Relaxed structures from a DFT study of Al(CH3)2F adsorbed on Al/Ni-terminated NiAl(110)

They can include metastable forms and reference structures, such as a clean host or a free molecule. Learned potentials proposed many of the starting structures, and made any amorphous part.

A slab (Al33C2FH6Ni32), relaxed in rev-vdW-DF2 with the first 32 atoms held:
74
Lattice="9.9787 0 0 -3.3262 9.408 0 0 0 25" pbc="T T F"
Ni 0 0 6
Al 2.495 0 6
Ni 4.989 0 6
Al 7.484 0 6
Al -0.832 2.352 6
Ni 1.663 2.352 6
Al 4.158 2.352 6
Ni 6.652 2.352 6
Ni -1.663 4.704 6
Al 0.832 4.704 6
Ni 3.326 4.704 6
Al 5.821 4.704 6
Al -2.495 7.056 6
Ni 0 7.056 6
Al 2.495 7.056 6
Ni 4.989 7.056 6
Al 0.832 1.176 8.037
Ni 3.326 1.176 8.037
Al 5.821 1.176 8.037
Ni 8.316 1.176 8.037
Ni 0 3.528 8.037
Al 2.495 3.528 8.037
Ni 4.989 3.528 8.037
Al 7.484 3.528 8.037
Al -0.832 5.88 8.037
Ni 1.663 5.88 8.037
Al 4.158 5.88 8.037
Ni 6.653 5.88 8.037
Ni -1.663 8.232 8.037
Al 0.832 8.232 8.037
Ni 3.326 8.232 8.037
Al 5.821 8.232 8.037
Ni -0.002 0.005 10.032
Al 7.492 0.01 10.042
Ni 1.664 2.349 10.027
Al 4.153 2.351 10.049
Ni 6.652 2.353 10.028
Al 0.827 4.696 10.046
Ni 8.314 4.707 10.025
Al -2.496 7.061 10.047
Ni -0.005 7.055 10.025
Ni 1.675 9.404 10.029
Al 2.496 -0.001 10.053
Al -0.832 2.359 10.054
Ni 3.332 4.719 10.065
Al 5.819 4.703 10.058
Ni 4.972 7.045 10.062
Al 2.492 7.051 10.066
Ni 3.323 1.172 11.972
Ni 8.317 1.197 11.973
Ni -0.007 3.531 11.98
Ni 4.981 3.518 11.965
Ni 1.633 5.858 11.955
Ni 6.655 5.889 11.953
Ni -1.663 8.236 11.975
Ni 3.329 8.265 11.983
Al 5.818 8.242 12.139
Al 0.831 1.181 12.165
Al 5.815 1.178 12.154
Al 2.484 3.515 12.158
Al 7.474 3.54 12.164
Al -0.842 5.882 12.164
Al 0.839 8.231 12.15
Al 4.158 5.859 12.356
F 4.039 6.096 14.198
Al 3.635 7.897 14.469
H 6.227 8.338 14.889
H 1.197 7.267 15.12
H 8.564 0.343 15.31
C 5.26 8.649 15.317
H 1.471 9.003 15.393
C 1.937 8.007 15.466
H 5.265 8.319 16.372
H 2.127 7.812 16.536

A slab (Al33C2FH6Ni32), relaxed in rev-vdW-DF2 with the first 32 atoms held:
74
Lattice="9.9787 0 0 -3.3262 9.408 0 0 0 25" pbc="T T F"
Ni 0 0 6
Al 2.495 0 6
Ni 4.989 0 6
Al 7.484 0 6
Al -0.832 2.352 6
Ni 1.663 2.352 6
Al 4.158 2.352 6
Ni 6.652 2.352 6
Ni -1.663 4.704 6
Al 0.832 4.704 6
Ni 3.326 4.704 6
Al 5.821 4.704 6
Al -2.495 7.056 6
Ni 0 7.056 6
Al 2.495 7.056 6
Ni 4.989 7.056 6
Al 0.832 1.176 8.037
Ni 3.326 1.176 8.037
Al 5.821 1.176 8.037
Ni 8.316 1.176 8.037
Ni 0 3.528 8.037
Al 2.495 3.528 8.037
Ni 4.989 3.528 8.037
Al 7.484 3.528 8.037
Al -0.832 5.88 8.037
Ni 1.663 5.88 8.037
Al 4.158 5.88 8.037
Ni 6.653 5.88 8.037
Ni -1.663 8.232 8.037
Al 0.832 8.232 8.037
Ni 3.326 8.232 8.037
Al 5.821 8.232 8.037
Al 7.483 0.004 10.047
Ni 1.676 2.348 10.03
Al 4.166 2.362 10.042
Ni 6.651 2.357 10.032
Ni -1.662 4.7 10.027
Al 0.827 4.703 10.049
Ni 3.326 4.705 10.028
Al 7.479 7.048 10.046
Ni 4.987 7.059 10.025
Ni 6.648 9.407 10.025
Al -0.83 2.351 10.052
Al 5.821 4.71 10.055
Ni 0.005 7.071 10.065
Al 2.492 7.055 10.057
Al -0.834 9.403 10.066
Ni 1.646 9.397 10.062
Ni 3.33 1.21 11.983
Ni 8.316 1.181 11.975
Ni -0.003 3.524 11.973
Ni 4.99 3.548 11.973
Ni 1.655 5.87 11.965
Ni 6.645 5.883 11.981
Ni -1.694 8.21 11.955
Ni 3.329 8.241 11.953
Al 5.819 1.186 12.139
Al 0.839 1.175 12.15
Al 2.489 3.53 12.155
Al 7.484 3.533 12.165
Al -0.842 5.867 12.158
Al 4.147 5.892 12.164
Al 5.81 8.234 12.164
Al 0.831 8.211 12.356
F 0.714 8.451 14.198
Al 3.653 0.847 14.467
H 6.252 1.269 14.878
H 1.209 0.247 15.13
C 5.287 1.585 15.31
H 5.273 2.687 15.309
H 1.508 1.979 15.407
C 1.961 0.976 15.473
H 5.293 1.249 16.363
H 2.155 0.775 16.542

A slab (Al33C2FH6Ni32), relaxed in rev-vdW-DF2 with the first 32 atoms held:
74
Lattice="9.9787 0 0 -3.3262 9.408 0 0 0 25" pbc="T T F"
Ni 0 0 6
Al 2.495 0 6
Ni 4.989 0 6
Al 7.484 0 6
Al -0.832 2.352 6
Ni 1.663 2.352 6
Al 4.158 2.352 6
Ni 6.652 2.352 6
Ni -1.663 4.704 6
Al 0.832 4.704 6
Ni 3.326 4.704 6
Al 5.821 4.704 6
Al -2.495 7.056 6
Ni 0 7.056 6
Al 2.495 7.056 6
Ni 4.989 7.056 6
Al 0.832 1.176 8.037
Ni 3.326 1.176 8.037
Al 5.821 1.176 8.037
Ni 8.316 1.176 8.037
Ni 0 3.528 8.037
Al 2.495 3.528 8.037
Ni 4.989 3.528 8.037
Al 7.484 3.528 8.037
Al -0.832 5.88 8.037
Ni 1.663 5.88 8.037
Al 4.158 5.88 8.037
Ni 6.653 5.88 8.037
Ni -1.663 8.232 8.037
Al 0.832 8.232 8.037
Ni 3.326 8.232 8.037
Al 5.821 8.232 8.037
Ni 4.989 0.006 10.027
Ni 1.665 2.351 10.028
Ni 6.654 2.352 10.027
Al 9.144 2.351 10.046
Ni 3.326 4.709 10.024
Al 2.49 7.062 10.046
Ni 4.986 7.059 10.032
Al 7.477 7.051 10.049
Ni -3.324 9.404 10.021
Al 2.497 0.003 10.058
Al 7.481 0.002 10.054
Al 4.159 2.359 10.053
Ni -1.653 4.722 10.067
Al 0.833 4.702 10.06
Al 5.82 4.701 10.05
Ni -0.026 7.041 10.066
Ni 3.336 1.2 11.971
Ni 8.314 1.178 11.972
Ni -0.002 3.509 11.963
Ni 4.988 3.536 11.979
Ni 1.672 5.891 11.958
Ni 6.64 5.879 11.959
Ni -1.703 8.211 11.989
Ni 3.324 8.235 11.976
Al 0.833 1.164 12.147
Al 0.822 8.243 12.129
Al 5.821 1.18 12.165
Al 2.489 3.538 12.165
Al 7.476 3.518 12.152
Al 4.151 5.881 12.157
Al 5.818 8.244 12.16
Al -0.804 5.848 12.365
F -0.988 6.03 14.209
Al -1.882 7.644 14.471
H 5.933 6.278 14.995
H 0.42 8.738 15.066
H 5.617 8.008 15.242
H 2.423 0.478 15.329
C 6.379 7.219 15.354
C -0.619 8.826 15.424
H 6.566 7.109 16.437
H -0.624 8.571 16.498

A slab (Al33C2FH6Ni32), relaxed in rev-vdW-DF2 with the first 32 atoms held:
74
Lattice="9.9787 0 0 -3.3262 9.408 0 0 0 25" pbc="T T F"
Ni 0 0 6
Al 2.495 0 6
Ni 4.989 0 6
Al 7.484 0 6
Al -0.832 2.352 6
Ni 1.663 2.352 6
Al 4.158 2.352 6
Ni 6.652 2.352 6
Ni -1.663 4.704 6
Al 0.832 4.704 6
Ni 3.326 4.704 6
Al 5.821 4.704 6
Al -2.495 7.056 6
Ni 0 7.056 6
Al 2.495 7.056 6
Ni 4.989 7.056 6
Al 0.832 1.176 8.037
Ni 3.326 1.176 8.037
Al 5.821 1.176 8.037
Ni 8.316 1.176 8.037
Ni 0 3.528 8.037
Al 2.495 3.528 8.037
Ni 4.989 3.528 8.037
Al 7.484 3.528 8.037
Al -0.832 5.88 8.037
Ni 1.663 5.88 8.037
Al 4.158 5.88 8.037
Ni 6.653 5.88 8.037
Ni -1.663 8.232 8.037
Al 0.832 8.232 8.037
Ni 3.326 8.232 8.037
Al 5.821 8.232 8.037
Ni 4.987 0.002 10.027
Al -0.824 2.349 10.045
Ni 1.668 2.352 10.026
Ni 6.657 2.354 10.023
Ni -1.658 4.703 10.032
Ni 3.327 4.706 10.027
Al 7.482 7.047 10.045
Ni -0.004 7.055 10.02
Al 2.496 7.053 10.045
Al 2.494 0 10.063
Al 7.481 0.002 10.06
Al 4.164 2.355 10.054
Al 0.836 4.701 10.054
Al 5.82 4.705 10.053
Ni 5.004 7.074 10.067
Ni 6.646 9.377 10.067
Ni 3.344 1.192 11.972
Ni 8.321 1.189 11.958
Ni 0.004 3.524 11.975
Ni 4.998 3.53 11.979
Ni 1.669 5.88 11.972
Ni 6.663 5.879 11.964
Ni -1.68 8.171 11.992
Ni 3.306 8.225 11.963
Al 0.845 1.169 12.128
Al 0.818 8.229 12.146
Al 5.831 1.174 12.166
Al 2.499 3.529 12.163
Al 7.487 3.522 12.153
Al -0.813 5.875 12.155
Al 4.153 5.87 12.15
Al 5.775 8.254 12.368
F 6.002 8.13 14.214
Al -2.187 7.68 14.459
H 7.044 5.221 14.949
H 1.642 0.763 15.079
H -1.187 5.381 15.225
C 7.824 5.902 15.325
H -0.253 9.162 15.35
C -1.352 9.182 15.432
H 7.65 6.048 16.406
H -1.609 9.101 16.503

A slab (Al33C2FH6Ni32), relaxed in rev-vdW-DF2 with the first 32 atoms held:
74
Lattice="9.9787 0 0 -3.3262 9.408 0 0 0 25" pbc="T T F"
Ni 0 0 6
Al 2.495 0 6
Ni 4.989 0 6
Al 7.484 0 6
Al -0.832 2.352 6
Ni 1.663 2.352 6
Al 4.158 2.352 6
Ni 6.652 2.352 6
Ni -1.663 4.704 6
Al 0.832 4.704 6
Ni 3.326 4.704 6
Al 5.821 4.704 6
Al -2.495 7.056 6
Ni 0 7.056 6
Al 2.495 7.056 6
Ni 4.989 7.056 6
Al 0.832 1.176 8.037
Ni 3.326 1.176 8.037
Al 5.821 1.176 8.037
Ni 8.316 1.176 8.037
Ni 0 3.528 8.037
Al 2.495 3.528 8.037
Ni 4.989 3.528 8.037
Al 7.484 3.528 8.037
Al -0.832 5.88 8.037
Ni 1.663 5.88 8.037
Al 4.158 5.88 8.037
Ni 6.653 5.88 8.037
Ni -1.663 8.232 8.037
Al 0.832 8.232 8.037
Ni 3.326 8.232 8.037
Al 5.821 8.232 8.037
Ni 0.004 0 10.027
Ni 4.989 0.005 10.025
Al 7.49 0.007 10.046
Ni 1.657 2.352 10.032
Al 4.153 2.352 10.047
Ni 6.649 2.353 10.025
Al 0.825 4.693 10.042
Ni 8.315 4.704 10.028
Ni 0.008 7.046 10.03
Al -2.495 7.061 10.049
Al 9.141 2.35 10.054
Ni 3.331 4.724 10.061
Al 5.821 4.707 10.058
Ni 4.977 7.046 10.065
Al 2.498 7.06 10.066
Al -0.83 9.406 10.053
Ni 3.322 1.175 11.975
Ni 8.31 1.182 11.98
Ni -0.019 3.52 11.972
Ni 4.981 3.522 11.953
Ni 1.633 5.866 11.983
Ni 6.659 5.891 11.965
Ni -1.66 8.236 11.973
Ni 3.337 8.268 11.955
Al 2.484 3.527 12.138
Al 0.827 1.175 12.165
Al 5.815 1.185 12.164
Al 7.469 3.534 12.164
Al -0.835 5.885 12.154
Al 0.835 8.225 12.15
Al 5.83 8.247 12.158
Al 4.177 5.887 12.356
F 3.913 5.919 14.198
Al 2.082 5.695 14.468
H 2.535 3.103 14.885
H 1.854 8.202 15.121
H 0.871 3.562 15.305
C 1.917 3.911 15.313
H 0.312 7.358 15.398
C 1.408 7.256 15.467
H 2.229 4.016 16.368
H 1.658 7.142 16.537
